Relaxed structures from a DFT study of a neutral Ge atom on Si's site in clean Si(001)-2×1, with its top layer of As

They can include metastable forms and reference structures, such as a clean host or a free molecule. Learned potentials proposed many of the starting structures, and made any amorphous part.

A slab (As16GeH32Si207), relaxed in r2SCAN+rVV10 with the first 64 atoms held:
256
Lattice="15.3748 0 0 0 15.3748 0 0 0 32.5" pbc="T T F"
H 1.133 1.922 6
H 2.711 1.922 6
H 4.977 1.922 6
H 6.554 1.922 6
H 8.82 1.922 6
H 10.398 1.922 6
H 12.664 1.922 6
H 14.242 1.922 6
H 1.133 5.766 6
H 2.711 5.766 6
H 4.977 5.766 6
H 6.554 5.766 6
H 8.82 5.766 6
H 10.398 5.766 6
H 12.664 5.766 6
H 14.242 5.766 6
H 1.133 9.609 6
H 2.711 9.609 6
H 4.977 9.609 6
H 6.554 9.609 6
H 8.82 9.609 6
H 10.398 9.609 6
H 12.664 9.609 6
H 14.242 9.609 6
H 1.133 13.453 6
H 2.711 13.453 6
H 4.977 13.453 6
H 6.554 13.453 6
H 8.82 13.453 6
H 10.398 13.453 6
H 12.664 13.453 6
H 14.242 13.453 6
Si 0 1.922 6.968
Si 3.844 1.922 6.968
Si 7.687 1.922 6.968
Si 11.531 1.922 6.968
Si 0 5.766 6.968
Si 3.844 5.766 6.968
Si 7.687 5.766 6.968
Si 11.531 5.766 6.968
Si 0 9.609 6.968
Si 3.844 9.609 6.968
Si 7.687 9.609 6.968
Si 11.531 9.609 6.968
Si 0 13.453 6.968
Si 3.844 13.453 6.968
Si 7.687 13.453 6.968
Si 11.531 13.453 6.968
Si 0 0 8.327
Si 3.844 0 8.327
Si 7.687 0 8.327
Si 11.531 0 8.327
Si 0 3.844 8.327
Si 3.844 3.844 8.327
Si 7.687 3.844 8.327
Si 11.531 3.844 8.327
Si 0 7.687 8.327
Si 3.844 7.687 8.327
Si 7.687 7.687 8.327
Si 11.531 7.687 8.327
Si 0 11.531 8.327
Si 3.844 11.531 8.327
Si 7.687 11.531 8.327
Si 11.531 11.531 8.327
Si 1.922 0 9.68
Si 5.766 0 9.689
Si 9.609 0 9.68
Si 13.453 0 9.688
Si 1.922 3.844 9.68
Si 5.766 3.844 9.688
Si 9.609 3.844 9.68
Si 13.453 3.844 9.689
Si 1.922 7.687 9.68
Si 5.766 7.687 9.688
Si 9.609 7.687 9.68
Si 13.453 7.687 9.689
Si 1.922 11.531 9.68
Si 5.766 11.531 9.688
Si 9.609 11.531 9.68
Si 13.453 11.531 9.688
Si 1.922 1.922 11.035
Si 9.609 1.922 11.035
Si 1.922 5.766 11.035
Si 9.609 5.766 11.035
Si 1.922 9.609 11.035
Si 9.609 9.609 11.035
Si 1.922 13.453 11.035
Si 9.609 13.453 11.035
Si 5.766 1.922 11.05
Si 13.453 1.922 11.051
Si 5.766 5.766 11.05
Si 13.453 5.766 11.05
Si 5.766 9.609 11.05
Si 13.453 9.609 11.051
Si 5.766 13.453 11.05
Si 13.452 13.453 11.05
Si 0.009 1.922 12.401
Si 3.835 1.922 12.401
Si 7.697 1.922 12.402
Si 11.522 1.922 12.402
Si 0.009 5.766 12.401
Si 3.835 5.766 12.401
Si 7.697 5.766 12.401
Si 11.522 5.766 12.401
Si 0.009 9.609 12.401
Si 3.835 9.609 12.401
Si 7.697 9.609 12.402
Si 11.522 9.609 12.401
Si 0.009 13.453 12.4
Si 3.835 13.453 12.401
Si 7.697 13.453 12.401
Si 11.521 13.453 12.401
Si 0.014 -0.001 13.759
Si 3.83 0 13.76
Si 7.702 0 13.761
Si 11.516 0 13.76
Si 0.015 3.844 13.76
Si 3.83 3.844 13.761
Si 7.702 3.844 13.761
Si 11.517 3.844 13.761
Si 0.014 7.687 13.76
Si 3.829 7.687 13.76
Si 7.701 7.687 13.761
Si 11.516 7.687 13.761
Si 0.015 11.532 13.759
Si 3.83 11.531 13.761
Si 7.702 11.531 13.76
Si 11.516 11.531 13.761
Si 1.922 -0.001 15.148
Si 5.766 0 15.09
Si 13.453 0 15.088
Si 1.922 3.844 15.149
Si 5.766 3.844 15.09
Si 13.453 3.844 15.089
Si 1.922 7.687 15.149
Si 5.765 7.687 15.09
Si 13.452 7.687 15.089
Si 1.922 11.532 15.148
Si 5.767 11.531 15.09
Si 13.453 11.532 15.088
Si 9.608 0 15.15
Si 9.609 3.844 15.15
Si 9.609 7.687 15.15
Si 9.609 11.531 15.15
Si 5.766 1.922 16.437
Si 13.453 1.922 16.434
Si 5.766 5.765 16.437
Si 13.452 5.765 16.436
Si 5.766 9.609 16.437
Si 13.453 9.61 16.434
Si 5.767 13.453 16.437
Si 13.453 13.453 16.435
Si 1.921 1.921 16.519
Si 9.609 1.922 16.522
Si 1.922 5.766 16.521
Si 9.609 5.766 16.522
Si 1.921 9.61 16.519
Si 9.609 9.609 16.522
Si 1.924 13.453 16.521
Si 9.609 13.453 16.522
Si 3.887 1.92 17.835
Si 7.642 1.923 17.84
Si 11.577 1.922 17.836
Si 15.329 1.921 17.836
Si 3.889 5.765 17.838
Si 7.642 5.766 17.839
Si 11.576 5.765 17.839
Si 15.329 5.766 17.837
Si 3.887 9.612 17.835
Si 7.642 9.608 17.84
Si 11.577 9.61 17.836
Si 15.329 9.61 17.836
Si 3.89 13.453 17.839
Si 7.643 13.453 17.839
Si 11.577 13.453 17.837
Si 15.331 13.453 17.835
Si 3.911 0.001 19.198
Si 7.624 0.001 19.198
Si 11.597 0 19.195
Si 15.313 0 19.195
Si 3.904 3.84 19.193
Si 7.622 3.845 19.2
Si 11.595 3.842 19.197
Si 15.307 3.843 19.195
Si 3.905 7.691 19.193
Si 7.623 7.686 19.201
Si 11.596 7.689 19.196
Si 15.309 7.688 19.195
Si 3.91 11.531 19.198
Si 7.623 11.53 19.198
Si 11.596 11.531 19.196
Si 15.311 11.532 19.194
Si 1.924 0 20.422
Si 9.612 0.001 20.423
Si 1.918 3.842 20.422
Si 9.61 3.841 20.426
Si 1.92 7.689 20.421
Si 9.611 7.69 20.426
Si 1.922 11.531 20.422
Si 9.61 11.53 20.423
Si 5.768 0.002 20.687
Si 13.456 -0.001 20.68
Si 5.759 3.838 20.681
Si 13.452 3.843 20.684
Si 5.759 7.693 20.681
Si 13.453 7.688 20.684
Si 5.767 11.529 20.687
Si 13.455 11.532 20.68
Si 1.923 1.921 21.726
Si 9.612 1.92 21.731
Si 1.91 5.766 21.722
Si 9.634 5.766 21.723
Si 1.923 9.61 21.726
Si 9.612 9.611 21.731
Si 1.924 13.453 21.726
Si 9.612 13.453 21.724
Si 5.771 1.922 22.102
Si 13.456 1.919 22.091
Si 5.719 5.766 22.074
Si 13.452 5.766 22.094
Si 5.771 9.609 22.102
Si 13.456 9.612 22.091
Si 5.768 13.453 22.095
Si 13.455 13.453 22.091
Si 11.358 13.453 23.25
Si 0.177 1.92 23.251
Si 3.667 1.922 23.254
Si 7.872 1.914 23.264
Si 11.361 1.918 23.252
Si 0.171 5.766 23.253
Si 3.646 5.765 23.254
Ge 7.84 5.766 23.263
Si 11.361 5.766 23.261
Si 0.177 9.611 23.251
Si 3.667 9.609 23.253
Si 7.872 9.617 23.264
Si 11.362 9.613 23.252
Si 0.178 13.453 23.251
Si 3.669 13.453 23.253
Si 7.869 13.453 23.251
As 0.646 0 24.679
As 3.198 0 24.681
As 0.64 3.843 24.679
As 3.191 3.843 24.681
As 8.358 3.801 24.724
As 10.904 3.834 24.684
As 0.64 7.689 24.678
As 3.192 7.688 24.681
As 8.359 7.73 24.723
As 10.905 7.698 24.684
As 0.645 11.532 24.679
As 3.197 11.531 24.68
As 8.339 11.541 24.682
As 10.892 11.534 24.679
As 8.339 15.365 24.681
As 10.892 15.371 24.68

A slab (As16GeH32Si207), relaxed in r2SCAN+rVV10 with the first 64 atoms held:
256
Lattice="15.3748 0 0 0 15.3748 0 0 0 32.5" pbc="T T F"
H 1.133 1.922 6
H 2.711 1.922 6
H 4.977 1.922 6
H 6.554 1.922 6
H 8.82 1.922 6
H 10.398 1.922 6
H 12.664 1.922 6
H 14.242 1.922 6
H 1.133 5.766 6
H 2.711 5.766 6
H 4.977 5.766 6
H 6.554 5.766 6
H 8.82 5.766 6
H 10.398 5.766 6
H 12.664 5.766 6
H 14.242 5.766 6
H 1.133 9.609 6
H 2.711 9.609 6
H 4.977 9.609 6
H 6.554 9.609 6
H 8.82 9.609 6
H 10.398 9.609 6
H 12.664 9.609 6
H 14.242 9.609 6
H 1.133 13.453 6
H 2.711 13.453 6
H 4.977 13.453 6
H 6.554 13.453 6
H 8.82 13.453 6
H 10.398 13.453 6
H 12.664 13.453 6
H 14.242 13.453 6
Si 0 1.922 6.968
Si 3.844 1.922 6.968
Si 7.687 1.922 6.968
Si 11.531 1.922 6.968
Si 0 5.766 6.968
Si 3.844 5.766 6.968
Si 7.687 5.766 6.968
Si 11.531 5.766 6.968
Si 0 9.609 6.968
Si 3.844 9.609 6.968
Si 7.687 9.609 6.968
Si 11.531 9.609 6.968
Si 0 13.453 6.968
Si 3.844 13.453 6.968
Si 7.687 13.453 6.968
Si 11.531 13.453 6.968
Si 0 0 8.327
Si 3.844 0 8.327
Si 7.687 0 8.327
Si 11.531 0 8.327
Si 0 3.844 8.327
Si 3.844 3.844 8.327
Si 7.687 3.844 8.327
Si 11.531 3.844 8.327
Si 0 7.687 8.327
Si 3.844 7.687 8.327
Si 7.687 7.687 8.327
Si 11.531 7.687 8.327
Si 0 11.531 8.327
Si 3.844 11.531 8.327
Si 7.687 11.531 8.327
Si 11.531 11.531 8.327
Si 1.922 0 9.68
Si 5.766 0 9.688
Si 9.609 0 9.68
Si 13.453 0 9.688
Si 1.922 3.844 9.68
Si 5.766 3.844 9.688
Si 9.609 3.844 9.68
Si 13.453 3.844 9.688
Si 1.922 7.687 9.68
Si 5.766 7.687 9.688
Si 9.609 7.687 9.68
Si 13.453 7.687 9.688
Si 1.922 11.531 9.68
Si 5.766 11.531 9.688
Si 9.609 11.531 9.68
Si 13.453 11.531 9.688
Si 1.922 1.922 11.035
Si 9.609 1.922 11.035
Si 1.922 5.766 11.035
Si 9.609 5.766 11.035
Si 1.922 9.609 11.035
Si 9.609 9.609 11.035
Si 1.922 13.453 11.035
Si 5.766 13.453 11.05
Si 9.609 13.453 11.035
Si 13.453 13.453 11.049
Si 5.766 1.922 11.05
Si 13.453 1.922 11.05
Si 5.766 5.766 11.05
Si 13.453 5.765 11.05
Si 5.766 9.609 11.05
Si 13.453 9.609 11.05
Si 0.009 1.922 12.402
Si 3.835 1.922 12.401
Si 7.696 1.922 12.401
Si 11.522 1.922 12.401
Si 0.009 5.766 12.401
Si 3.835 5.766 12.401
Si 7.696 5.766 12.401
Si 11.522 5.766 12.401
Si 0.009 9.609 12.402
Si 3.835 9.609 12.401
Si 7.696 9.609 12.402
Si 11.522 9.609 12.401
Si 0.009 13.453 12.4
Si 3.835 13.453 12.401
Si 7.696 13.453 12.401
Si 11.523 13.453 12.4
Si 0.013 -0.001 13.76
Si 3.829 0 13.76
Si 7.7 0 13.76
Si 11.517 0 13.76
Si 0.015 3.844 13.76
Si 3.831 3.844 13.761
Si 7.702 3.844 13.76
Si 11.518 3.844 13.761
Si 0.013 7.687 13.761
Si 3.829 7.687 13.76
Si 7.701 7.687 13.761
Si 11.516 7.687 13.76
Si 0.014 11.531 13.76
Si 3.831 11.531 13.76
Si 7.702 11.531 13.76
Si 11.518 11.532 13.76
Si 1.921 -0.001 15.148
Si 5.764 0 15.091
Si 9.609 -0.001 15.147
Si 13.452 0 15.09
Si 1.923 3.844 15.149
Si 5.767 3.844 15.09
Si 9.61 3.844 15.149
Si 13.454 3.844 15.09
Si 1.921 7.687 15.149
Si 5.764 7.687 15.09
Si 9.608 7.687 15.149
Si 13.452 7.687 15.09
Si 1.922 11.532 15.148
Si 5.767 11.531 15.09
Si 9.611 11.532 15.147
Si 13.454 11.531 15.09
Si 5.766 1.922 16.437
Si 13.453 1.922 16.437
Si 5.765 5.765 16.437
Si 13.453 5.765 16.437
Si 5.766 9.609 16.437
Si 13.453 9.609 16.437
Si 5.766 13.453 16.438
Si 13.453 13.453 16.437
Si 1.921 1.92 16.518
Si 9.611 1.92 16.518
Si 1.923 5.765 16.521
Si 9.609 5.766 16.521
Si 1.921 9.611 16.518
Si 9.611 9.611 16.518
Si 1.922 13.453 16.52
Si 9.609 13.453 16.52
Si 3.886 1.92 17.835
Si 7.646 1.92 17.835
Si 11.575 1.922 17.837
Si 15.331 1.922 17.837
Si 3.889 5.765 17.839
Si 7.642 5.766 17.839
Si 11.575 5.765 17.838
Si 15.331 5.766 17.838
Si 3.886 9.612 17.835
Si 7.646 9.612 17.835
Si 11.575 9.61 17.837
Si 15.331 9.609 17.837
Si 3.888 13.453 17.839
Si 7.643 13.453 17.839
Si 11.575 13.453 17.837
Si 15.331 13.453 17.837
Si 3.909 0 19.198
Si 7.626 0 19.199
Si 11.596 0 19.196
Si 15.313 0 19.196
Si 3.902 3.84 19.195
Si 7.625 3.84 19.194
Si 11.592 3.844 19.197
Si 15.31 3.843 19.196
Si 3.906 7.691 19.194
Si 7.629 7.691 19.195
Si 11.596 7.688 19.196
Si 15.314 7.688 19.197
Si 3.906 11.531 19.199
Si 7.622 11.531 19.198
Si 11.592 11.531 19.197
Si 15.31 11.531 19.196
Si 1.924 0 20.425
Si 9.612 0 20.425
Si 1.919 3.844 20.428
Si 9.607 3.844 20.428
Si 1.924 7.687 20.427
Si 9.612 7.687 20.427
Si 1.919 11.531 20.426
Si 9.607 11.531 20.426
Si 13.455 -0.001 20.68
Si 5.764 3.818 20.669
Si 13.452 3.843 20.68
Si 5.767 7.713 20.668
Si 13.455 7.688 20.68
Si 5.764 11.534 20.685
Si 13.451 11.532 20.68
Si 5.767 15.372 20.685
Si 1.92 1.922 21.731
Si 9.61 1.922 21.73
Si 1.913 5.766 21.733
Si 9.618 5.766 21.733
Si 1.92 9.609 21.73
Si 9.61 9.609 21.73
Si 1.922 13.453 21.729
Si 9.609 13.453 21.729
Si 5.765 1.916 22.097
Si 13.453 1.92 22.089
Ge 5.766 5.766 22.11
Si 13.454 5.766 22.089
Si 5.765 9.614 22.097
Si 13.453 9.611 22.089
Si 5.766 13.453 22.094
Si 13.453 13.453 22.091
Si 0.172 1.92 23.253
Si 3.665 1.924 23.258
Si 7.866 1.924 23.257
Si 11.359 1.92 23.253
Si 0.168 5.766 23.255
Si 3.635 5.766 23.281
Si 7.898 5.766 23.282
Si 11.365 5.766 23.254
Si 0.172 9.611 23.253
Si 3.665 9.607 23.257
Si 7.866 9.607 23.257
Si 11.359 9.61 23.253
Si 0.175 13.453 23.253
Si 3.668 13.453 23.254
Si 7.864 13.454 23.255
Si 11.357 13.452 23.252
As 0.644 -0.001 24.681
As 3.193 0 24.68
As 8.336 0 24.682
As 10.885 -0.001 24.679
As 0.63 3.842 24.682
As 3.179 3.837 24.696
As 8.355 3.837 24.695
As 10.903 3.842 24.683
As 0.629 7.69 24.684
As 3.177 7.694 24.695
As 8.352 7.694 24.697
As 10.901 7.69 24.682
As 0.647 11.532 24.679
As 3.196 11.532 24.682
As 8.339 11.532 24.68
As 10.888 11.532 24.68

A slab (As16GeH32Si207), relaxed in r2SCAN+rVV10 with the first 64 atoms held:
256
Lattice="15.3748 0 0 0 15.3748 0 0 0 32.5" pbc="T T F"
H 1.133 1.922 6
H 2.711 1.922 6
H 4.977 1.922 6
H 6.554 1.922 6
H 8.82 1.922 6
H 10.398 1.922 6
H 12.664 1.922 6
H 14.242 1.922 6
H 1.133 5.766 6
H 2.711 5.766 6
H 4.977 5.766 6
H 6.554 5.766 6
H 8.82 5.766 6
H 10.398 5.766 6
H 12.664 5.766 6
H 14.242 5.766 6
H 1.133 9.609 6
H 2.711 9.609 6
H 4.977 9.609 6
H 6.554 9.609 6
H 8.82 9.609 6
H 10.398 9.609 6
H 12.664 9.609 6
H 14.242 9.609 6
H 1.133 13.453 6
H 2.711 13.453 6
H 4.977 13.453 6
H 6.554 13.453 6
H 8.82 13.453 6
H 10.398 13.453 6
H 12.664 13.453 6
H 14.242 13.453 6
Si 0 1.922 6.968
Si 3.844 1.922 6.968
Si 7.687 1.922 6.968
Si 11.531 1.922 6.968
Si 0 5.766 6.968
Si 3.844 5.766 6.968
Si 7.687 5.766 6.968
Si 11.531 5.766 6.968
Si 0 9.609 6.968
Si 3.844 9.609 6.968
Si 7.687 9.609 6.968
Si 11.531 9.609 6.968
Si 0 13.453 6.968
Si 3.844 13.453 6.968
Si 7.687 13.453 6.968
Si 11.531 13.453 6.968
Si 0 0 8.327
Si 3.844 0 8.327
Si 7.687 0 8.327
Si 11.531 0 8.327
Si 0 3.844 8.327
Si 3.844 3.844 8.327
Si 7.687 3.844 8.327
Si 11.531 3.844 8.327
Si 0 7.687 8.327
Si 3.844 7.687 8.327
Si 7.687 7.687 8.327
Si 11.531 7.687 8.327
Si 0 11.531 8.327
Si 3.844 11.531 8.327
Si 7.687 11.531 8.327
Si 11.531 11.531 8.327
Si 1.922 0 9.68
Si 5.766 0 9.689
Si 9.609 0 9.68
Si 13.453 0 9.689
Si 1.922 3.844 9.68
Si 5.766 3.844 9.689
Si 9.609 3.844 9.68
Si 13.453 3.844 9.689
Si 1.922 7.687 9.68
Si 5.766 7.687 9.689
Si 9.609 7.687 9.68
Si 13.453 7.687 9.689
Si 1.922 11.531 9.68
Si 5.765 11.531 9.689
Si 9.609 11.531 9.68
Si 13.453 11.531 9.689
Si 1.922 1.922 11.035
Si 9.609 1.922 11.035
Si 1.922 5.766 11.035
Si 9.609 5.766 11.035
Si 1.922 9.609 11.035
Si 9.609 9.609 11.035
Si 1.922 13.453 11.033
Si 9.609 13.453 11.034
Si 5.765 1.922 11.051
Si 13.453 1.922 11.051
Si 5.766 5.766 11.051
Si 13.453 5.766 11.051
Si 5.765 9.609 11.051
Si 13.453 9.609 11.051
Si 5.765 13.453 11.05
Si 13.453 13.453 11.05
Si 0.01 1.922 12.402
Si 3.834 1.922 12.402
Si 7.697 1.922 12.401
Si 11.522 1.922 12.402
Si 0.01 5.766 12.401
Si 3.834 5.766 12.401
Si 7.697 5.766 12.402
Si 11.522 5.766 12.402
Si 0.01 9.609 12.402
Si 3.834 9.609 12.402
Si 7.697 9.609 12.401
Si 11.522 9.609 12.401
Si 0.01 13.453 12.4
Si 3.833 13.453 12.4
Si 7.697 13.453 12.401
Si 11.522 13.453 12.401
Si 0.016 -0.001 13.76
Si 3.828 -0.001 13.76
Si 7.702 0 13.76
Si 11.517 0 13.76
Si 0.015 3.844 13.761
Si 3.829 3.844 13.761
Si 7.702 3.844 13.761
Si 11.517 3.844 13.761
Si 0.015 7.687 13.761
Si 3.829 7.687 13.761
Si 7.702 7.687 13.761
Si 11.517 7.687 13.761
Si 0.016 11.532 13.76
Si 3.828 11.532 13.76
Si 7.702 11.531 13.76
Si 11.517 11.531 13.76
Si 9.609 0 15.149
Si 5.766 3.844 15.09
Si 9.609 3.843 15.15
Si 13.453 3.844 15.09
Si 5.765 7.687 15.09
Si 9.609 7.688 15.15
Si 13.453 7.687 15.09
Si 5.764 11.533 15.088
Si 9.609 11.532 15.149
Si 13.454 11.533 15.088
Si 5.764 15.373 15.088
Si 13.454 15.373 15.088
Si 1.922 0 15.151
Si 1.922 3.844 15.151
Si 1.922 7.687 15.151
Si 1.922 11.531 15.151
Si 5.763 1.92 16.433
Si 13.455 1.92 16.433
Si 5.766 5.766 16.437
Si 13.453 5.766 16.437
Si 5.763 9.611 16.433
Si 13.455 9.611 16.433
Si 5.765 13.453 16.437
Si 13.453 13.453 16.437
Si 1.922 1.922 16.523
Si 9.609 1.921 16.521
Si 1.922 5.766 16.523
Si 9.609 5.766 16.521
Si 1.922 9.609 16.523
Si 9.609 9.61 16.521
Si 1.922 13.453 16.522
Si 9.609 13.453 16.522
Si 3.889 1.922 17.839
Si 7.639 1.919 17.833
Si 11.579 1.918 17.833
Si 15.329 1.922 17.839
Si 3.889 5.766 17.839
Si 7.643 5.766 17.838
Si 11.575 5.766 17.838
Si 15.329 5.766 17.839
Si 3.889 9.609 17.839
Si 7.639 9.613 17.833
Si 11.579 9.613 17.833
Si 15.329 9.609 17.839
Si 3.889 13.453 17.838
Si 7.642 13.453 17.838
Si 11.576 13.453 17.838
Si 15.33 13.453 17.838
Si 3.909 0 19.198
Si 7.623 0 19.197
Si 11.596 0 19.198
Si 15.31 0 19.197
Si 3.91 3.844 19.199
Si 7.619 3.839 19.192
Si 11.6 3.839 19.191
Si 15.309 3.844 19.199
Si 3.91 7.687 19.199
Si 7.618 7.692 19.191
Si 11.6 7.692 19.192
Si 15.309 7.687 19.199
Si 3.909 11.531 19.198
Si 7.623 11.531 19.198
Si 11.596 11.531 19.197
Si 15.31 11.531 19.198
Si 1.922 0 20.424
Si 1.922 3.843 20.423
Si 9.61 3.815 20.402
Si 1.922 7.688 20.423
Si 9.609 7.716 20.402
Si 1.922 11.531 20.424
Si 9.61 11.534 20.425
Si 9.609 15.372 20.425
Si 5.766 0 20.685
Si 13.453 0 20.685
Si 5.767 3.844 20.687
Si 13.451 3.844 20.687
Si 5.768 7.687 20.687
Si 13.451 7.687 20.687
Si 5.766 11.531 20.685
Si 13.453 11.531 20.685
Si 1.922 1.922 21.727
Si 9.609 1.916 21.731
Si 1.922 5.766 21.725
Ge 9.609 5.766 21.72
Si 1.922 9.609 21.727
Si 9.609 9.615 21.731
Si 1.922 13.453 21.727
Si 9.609 13.453 21.727
Si 5.766 1.921 22.096
Si 13.453 1.921 22.096
Si 5.765 5.766 22.1
Si 13.454 5.766 22.1
Si 5.766 9.61 22.096
Si 13.453 9.61 22.096
Si 5.766 13.453 22.095
Si 13.453 13.453 22.095
Si 0.177 1.923 23.253
Si 3.667 1.921 23.253
Si 7.864 1.924 23.257
Si 11.355 1.922 23.257
Si 0.179 5.765 23.252
Si 3.665 5.766 23.253
Si 7.849 5.765 23.284
Si 11.37 5.766 23.284
Si 0.177 9.61 23.253
Si 3.667 9.609 23.253
Si 7.864 9.609 23.258
Si 11.355 9.607 23.257
Si 0.177 13.453 23.253
Si 3.667 13.453 23.253
Si 7.865 13.453 23.254
Si 11.354 13.453 23.254
As 0.646 0 24.681
As 3.198 0 24.68
As 8.333 -0.001 24.683
As 10.885 -0.001 24.682
As 0.646 3.844 24.68
As 3.198 3.844 24.681
As 8.331 3.838 24.697
As 10.888 3.837 24.697
As 0.646 7.687 24.681
As 3.198 7.687 24.68
As 8.331 7.694 24.698
As 10.888 7.694 24.696
As 0.646 11.531 24.68
As 3.198 11.531 24.681
As 8.333 11.532 24.682
As 10.885 11.532 24.683
